Relaxed point defects in La2Si2O7 (P-1)

Each is one defect in a periodic cell, named by the atoms that it adds and removes. Nearby atoms may have rearranged, and its site needn't be the most stable one. Unless it was free, the lattice is the bulk crystal's, which may come from another functional.

V in place of one Si atom (La16O56Si15V, charge -1, atomic moments summing to 1.8 μB), loosely relaxed in r2SCAN:
88
Lattice="6.691 -6.8692 0.002 6.9499 6.8785 -0.0353 0.4012 1.5871 12.4097" pbc="T T T"
O 4.788 0.705 0.177
O 11.616 0.715 0.19
O 2.66 2.256 0.548
O 9.451 2.253 0.505
O 6.926 4.688 0.548
O 6.805 -2.15 0.583
Si 8.1 5.721 1.028
Si 7.959 -1.097 1.074
Si 10.763 1.69 1.242
Si 3.968 1.668 1.268
La 4.671 -1.572 1.698
La 11.493 -1.534 1.709
O 0.484 0.108 1.761
O 7.254 0.148 1.791
La 7.331 -4.349 1.92
La 7.464 2.552 1.92
O 4.95 2.771 1.947
O 4.771 -4.068 1.957
O 8.996 -1.916 2.029
O 9.101 4.877 2.01
O 3.602 0.572 2.403
O 10.385 0.616 2.393
O 6.419 -2.439 3.633
O 6.497 4.503 3.585
O 6.517 -5.538 4.03
O 8.998 -3.907 4.002
O 4.21 -1.217 4.235
O 6.79 1.504 4.249
O 8.997 2.937 4.156
O 11.019 -1.14 4.288
La 8.709 5.471 4.346
La 8.607 -1.518 4.389
La 4.378 1.513 4.477
La 11.214 1.497 4.454
Si 5.404 -2.105 4.866
Si 5.524 4.796 4.857
V 7.831 -4.879 5.101
Si 8.072 1.967 5.085
O 9.026 0.712 5.528
O 2.376 0.614 5.551
O 4.875 -3.379 5.682
O 4.97 3.524 5.663
O 6.341 -1.169 5.881
O 6.489 5.679 5.893
O 7.665 2.766 6.487
O 9.185 4.938 6.702
O 7.443 -4.068 6.79
O 9.021 -1.919 6.782
O 11.775 0.846 6.841
O 4.96 0.863 6.87
Si 5.92 -0.393 7.286
Si 6.037 6.463 7.284
Si 8.64 3.663 7.502
Si 8.486 -3.162 7.655
La 2.742 0.111 7.882
La 9.586 0.107 7.91
La 5.465 2.999 8.024
La 5.355 -3.876 8.07
O 7.197 0.112 8.117
O 9.836 2.73 8.069
O 7.312 6.944 8.127
O 5.018 -1.375 8.216
O 3.033 2.794 8.175
O 5.114 5.498 8.21
O 7.666 3.966 8.773
O 7.582 -2.811 8.969
O 3.683 1 9.94
O 10.503 1.036 9.946
O 5.104 3.611 10.335
O 4.962 -3.271 10.374
O 9.149 -1.129 10.411
O 9.262 5.705 10.358
La 6.603 -0.96 10.48
O 6.768 1.488 10.527
O 13.575 1.485 10.531
La 6.712 5.922 10.454
La 2.595 3.17 10.708
La 9.399 3.183 10.66
Si 3.301 -0.078 11.085
Si 10.117 -0.027 11.108
Si 5.98 -4.138 11.322
Si 6.111 2.735 11.285
O 7.147 -3.113 11.829
O 4.6 -0.656 11.832
O 11.419 -0.608 11.847
O 7.276 3.767 11.78
O 2.458 0.874 12.158
O 9.255 0.94 12.155

V in place of one Si atom (La16O56Si15V, charge -3, atomic moments summing to 1.8 μB), loosely relaxed in r2SCAN:
88
Lattice="6.691 -6.8692 0.002 6.9499 6.8785 -0.0353 0.4012 1.5871 12.4097" pbc="T T T"
O 4.807 0.689 0.182
O 11.655 0.741 0.175
O 2.665 2.239 0.496
O 9.477 2.257 0.51
O 6.824 -2.15 0.602
O 6.918 4.693 0.556
Si 8.097 5.723 1.04
Si 7.962 -1.085 1.1
Si 3.961 1.664 1.24
Si 10.807 1.719 1.233
La 4.702 -1.562 1.687
La 11.478 -1.522 1.719
O 7.237 0.187 1.749
O 0.48 0.082 1.824
O 4.801 -4.021 1.921
La 7.462 2.554 1.939
O 4.94 2.779 1.911
La 7.394 -4.359 2.04
O 9.024 -1.867 2.049
O 9.109 4.865 1.995
O 3.602 0.562 2.372
O 10.455 0.641 2.381
O 6.435 -2.359 3.591
O 6.516 4.507 3.585
O 8.963 -4.001 3.859
O 6.526 -5.379 4.085
O 9.027 2.928 4.141
O 4.206 -1.255 4.235
O 6.767 1.574 4.239
O 11.056 -1.127 4.265
La 8.715 5.509 4.341
La 4.27 1.533 4.466
La 11.247 1.477 4.469
La 8.661 -1.738 4.56
Si 5.537 4.791 4.85
Si 5.452 -2.079 4.854
Si 8.079 1.967 5.066
V 7.776 -4.72 5.366
O 2.342 0.602 5.474
O 9.018 0.712 5.512
O 4.938 3.529 5.63
O 5.022 -3.388 5.689
O 6.326 -1.105 5.878
O 6.469 5.653 5.922
O 7.695 2.797 6.464
O 9.167 4.984 6.716
O 4.871 0.864 6.85
O 9.185 -1.78 6.877
O 11.785 0.806 6.9
O 7.547 -4.854 7.272
Si 5.861 -0.36 7.285
Si 5.975 6.373 7.34
Si 8.503 -3.245 7.35
Si 8.664 3.684 7.501
La 2.547 0.294 7.829
La 9.521 0.153 7.933
O 9.887 2.772 8.039
La 5.465 2.957 8.014
La 5.456 -3.883 8.079
O 7.119 0.238 8.09
O 3.109 2.892 8.128
O 5.038 -1.365 8.249
O 5.01 5.417 8.216
O 7.24 6.631 8.28
O 7.576 -2.761 8.703
O 7.694 3.885 8.799
O 3.599 1.044 9.918
O 10.502 1.072 9.975
O 5.128 3.602 10.35
O 4.969 -3.245 10.368
O 9.113 -1.082 10.403
La 6.567 -0.973 10.394
O 9.233 5.708 10.408
O 6.745 1.445 10.541
O 13.551 1.494 10.477
La 6.682 5.865 10.486
La 2.584 3.249 10.575
La 9.434 3.219 10.644
Si 3.264 -0.037 11.073
Si 10.09 0.003 11.118
Si 5.998 -4.127 11.292
Si 6.124 2.707 11.292
O 7.176 -3.097 11.737
O 4.591 -0.6 11.788
O 7.297 3.733 11.78
O 11.379 -0.604 11.856
O 2.426 0.901 12.163
O 9.247 0.967 12.171

V in place of one Si atom (La16O56Si15V, charge -2, atomic moments summing to 2.6 μB), loosely relaxed in r2SCAN:
88
Lattice="6.691 -6.8692 0.002 6.9499 6.8785 -0.0353 0.4012 1.5871 12.4097" pbc="T T T"
O 4.776 0.73 0.172
O 11.574 0.763 0.159
O 2.641 2.261 0.548
O 9.419 2.294 0.485
O 6.964 4.635 0.541
O 6.832 -2.157 0.594
Si 8.107 5.702 1.021
Si 7.975 -1.094 1.088
Si 10.742 1.749 1.218
Si 3.964 1.706 1.266
La 4.704 -1.52 1.703
La 11.545 -1.457 1.722
O 0.401 0.079 1.672
O 7.23 0.155 1.761
O 4.733 -3.988 1.904
La 7.434 2.546 1.937
O 4.947 2.824 1.91
La 7.302 -4.38 1.971
O 9.036 -1.87 2.044
O 9.118 4.916 2.032
O 3.617 0.609 2.404
O 10.356 0.669 2.357
O 6.413 -2.414 3.604
O 6.502 4.536 3.581
O 6.295 -5.534 3.866
O 8.965 -3.94 4.027
O 4.233 -1.196 4.228
O 8.933 2.909 4.168
O 11.025 -1.108 4.29
O 6.714 1.522 4.259
La 8.633 -1.682 4.444
La 11.117 1.52 4.447
La 8.756 5.483 4.383
La 4.271 1.554 4.51
Si 5.422 -2.09 4.854
Si 5.539 4.835 4.854
V 7.682 -5.116 5.022
Si 8.006 1.936 5.099
O 8.956 0.68 5.543
O 4.865 -3.353 5.67
O 2.452 0.56 5.66
O 4.975 3.576 5.675
O 6.365 -1.184 5.891
O 6.513 5.707 5.897
O 7.641 2.749 6.51
O 7.494 -4.062 6.727
O 9.189 4.903 6.724
O 9.089 -1.931 6.838
O 11.794 0.855 6.843
O 5.02 0.881 6.893
Si 5.955 -0.393 7.29
Si 6.062 6.481 7.293
Si 8.642 3.629 7.514
Si 8.511 -3.204 7.641
La 2.778 0.091 7.895
La 9.601 0.099 7.927
La 5.407 -3.856 8.015
La 5.463 3.011 8.03
O 7.236 0.072 8.138
O 9.847 2.698 8.059
O 7.331 6.958 8.146
O 5.038 -1.371 8.212
O 3.056 2.763 8.186
O 5.143 5.514 8.22
O 7.684 3.944 8.794
O 7.605 -2.851 8.964
O 3.704 1.005 9.959
O 10.509 1.03 9.958
O 4.984 -3.276 10.329
O 5.107 3.632 10.335
O 9.17 -1.145 10.431
O 9.288 5.698 10.36
La 6.624 -0.968 10.485
O 6.732 1.475 10.519
La 6.725 5.909 10.474
O 13.578 1.464 10.568
La 2.601 3.156 10.721
La 9.415 3.179 10.658
Si 3.323 -0.083 11.091
Si 10.126 -0.03 11.125
Si 5.98 -4.133 11.31
Si 6.105 2.734 11.278
O 7.144 -3.108 11.811
O 4.623 -0.661 11.833
O 7.286 3.749 11.759
O 11.436 -0.585 11.868
O 2.471 0.861 12.159
O 9.25 0.946 12.151

V in place of one Si atom (La16O56Si15V, atomic moments summing to 0.9 μB), loosely relaxed in r2SCAN:
88
Lattice="6.691 -6.8692 0.002 6.9499 6.8785 -0.0353 0.4012 1.5871 12.4097" pbc="T T T"
O 4.753 0.716 0.173
O 11.613 0.722 0.199
O 2.636 2.269 0.547
O 9.441 2.263 0.526
O 6.686 -2.231 0.579
O 6.901 4.718 0.574
V 7.928 -1.015 1.094
Si 8.059 5.769 1.064
Si 3.941 1.668 1.271
Si 10.734 1.656 1.263
La 4.648 -1.57 1.714
La 11.45 -1.567 1.671
O 0.449 0.143 1.84
La 7.33 -4.301 1.928
O 6.961 0.139 1.937
La 7.452 2.634 1.923
O 4.921 2.767 1.972
O 9.061 4.896 2.027
O 4.754 -4.151 2.051
O 8.996 -2.04 2.124
O 3.554 0.59 2.419
O 10.287 0.563 2.382
O 6.383 -2.415 3.621
O 6.504 4.496 3.565
O 9.037 2.971 4.147
O 8.912 -3.935 4.186
O 6.719 -5.413 4.293
O 4.196 -1.174 4.292
O 11.025 -1.138 4.276
O 6.843 1.512 4.263
La 8.697 5.479 4.346
La 8.571 -1.447 4.414
La 4.475 1.476 4.445
La 11.283 1.497 4.421
Si 5.526 4.788 4.836
Si 5.39 -2.105 4.875
Si 7.993 -4.898 5.117
Si 8.127 2 5.083
O 9.093 0.751 5.513
O 2.281 0.734 5.553
O 4.984 3.505 5.634
O 4.854 -3.384 5.684
O 6.349 -1.197 5.899
O 6.497 5.674 5.864
O 7.568 -4.095 6.507
O 7.708 2.791 6.482
O 9.065 -1.917 6.738
O 9.196 4.975 6.705
O 4.947 0.841 6.846
O 11.771 0.838 6.804
Si 5.921 -0.4 7.291
Si 6.058 6.474 7.252
Si 8.53 -3.202 7.539
Si 8.667 3.692 7.508
La 2.765 0.105 7.94
La 9.577 0.112 7.9
La 5.492 3.003 8.005
La 5.357 -3.91 8.054
O 7.193 0.128 8.113
O 3.045 2.743 8.095
O 9.863 2.763 8.08
O 7.323 7.009 8.083
O 5.018 -1.368 8.237
O 5.155 5.495 8.183
O 7.547 -2.907 8.802
O 7.682 3.983 8.773
O 10.611 0.994 9.851
O 3.654 1.021 9.973
O 9.147 -1.125 10.344
O 5.113 3.591 10.308
O 4.97 -3.284 10.361
O 9.241 5.727 10.372
La 6.711 5.923 10.429
La 6.567 -0.957 10.477
O 13.586 1.473 10.546
O 6.769 1.459 10.579
La 2.594 3.182 10.684
La 9.419 3.177 10.651
Si 10.165 -0.043 11.019
Si 3.264 -0.054 11.121
Si 5.981 -4.148 11.324
Si 6.103 2.729 11.291
O 7.152 -3.111 11.803
O 11.423 -0.668 11.804
O 7.271 3.757 11.8
O 4.558 -0.657 11.851
O 9.381 0.987 12.051
O 2.424 0.906 12.194

V in place of one Si atom (La16O56Si15V, charge +2, atomic moments summing to 0.9 μB), loosely relaxed in r2SCAN:
88
Lattice="6.691 -6.8692 0.002 6.9499 6.8785 -0.0353 0.4012 1.5871 12.4097" pbc="T T T"
O 4.771 0.714 0.204
O 11.587 0.696 0.165
O 2.629 2.27 0.505
O 9.461 2.277 0.547
O 6.9 4.699 0.531
O 6.783 -2.141 0.557
Si 8.076 5.716 1.033
Si 7.9 -1.086 1.104
Si 3.919 1.679 1.268
Si 10.775 1.673 1.256
La 4.647 -1.554 1.715
La 11.494 -1.557 1.792
O 0.374 0.082 1.771
La 7.345 -4.272 1.916
O 7.202 0.13 1.867
O 4.814 -4.114 1.983
O 8.956 -1.942 2.011
La 7.457 2.533 1.958
O 4.904 2.767 1.984
O 9.064 4.903 2.035
O 3.509 0.599 2.407
O 10.389 0.592 2.403
O 6.381 -2.377 3.59
O 6.499 4.496 3.579
O 8.902 -3.91 4.141
O 6.735 -5.41 4.227
O 9.031 2.95 4.153
O 4.201 -1.148 4.277
O 11.019 -1.149 4.278
O 6.842 1.49 4.272
La 8.558 -1.421 4.369
La 4.452 1.486 4.445
La 11.288 1.508 4.43
La 8.713 5.429 4.389
Si 5.398 -2.075 4.856
Si 5.525 4.789 4.857
Si 7.998 -4.888 5.077
Si 8.119 1.989 5.1
O 2.273 0.738 5.527
O 9.09 0.738 5.525
O 4.979 3.507 5.648
O 4.853 -3.36 5.65
O 6.357 -1.188 5.898
O 6.495 5.678 5.88
O 7.567 -4.093 6.471
O 7.706 2.782 6.5
O 9.063 -1.915 6.725
O 9.223 4.946 6.733
O 4.967 0.86 6.844
O 11.78 0.864 6.809
Si 5.933 -0.383 7.286
Si 6.063 6.497 7.256
Si 8.522 -3.205 7.516
Si 8.665 3.672 7.536
La 9.578 0.101 7.838
La 2.791 0.116 7.897
La 5.358 -3.851 7.98
La 5.472 3.039 7.976
O 7.202 0.124 8.136
O 3.028 2.74 8.098
O 9.847 2.728 8.134
O 7.338 7.007 8.089
O 5.024 -1.349 8.236
O 5.151 5.541 8.21
O 7.532 -2.917 8.781
O 7.68 3.996 8.795
O 10.665 0.988 9.921
O 3.685 0.994 9.965
O 4.974 -3.303 10.333
O 9.113 -1.176 10.273
O 5.082 3.59 10.321
La 6.503 -1.013 10.44
O 9.251 5.717 10.378
La 6.758 5.939 10.363
O 6.767 1.496 10.577
O 13.619 1.468 10.561
La 2.544 3.085 10.668
La 9.435 3.276 10.679
Si 3.291 -0.072 11.116
V 10.103 -0.056 11.116
Si 5.978 -4.155 11.314
Si 6.073 2.757 11.31
O 7.132 -3.101 11.796
O 4.58 -0.682 11.848
O 7.274 3.757 11.798
O 11.435 -0.755 11.876
O 2.446 0.886 12.184
O 9.186 1.041 12.186
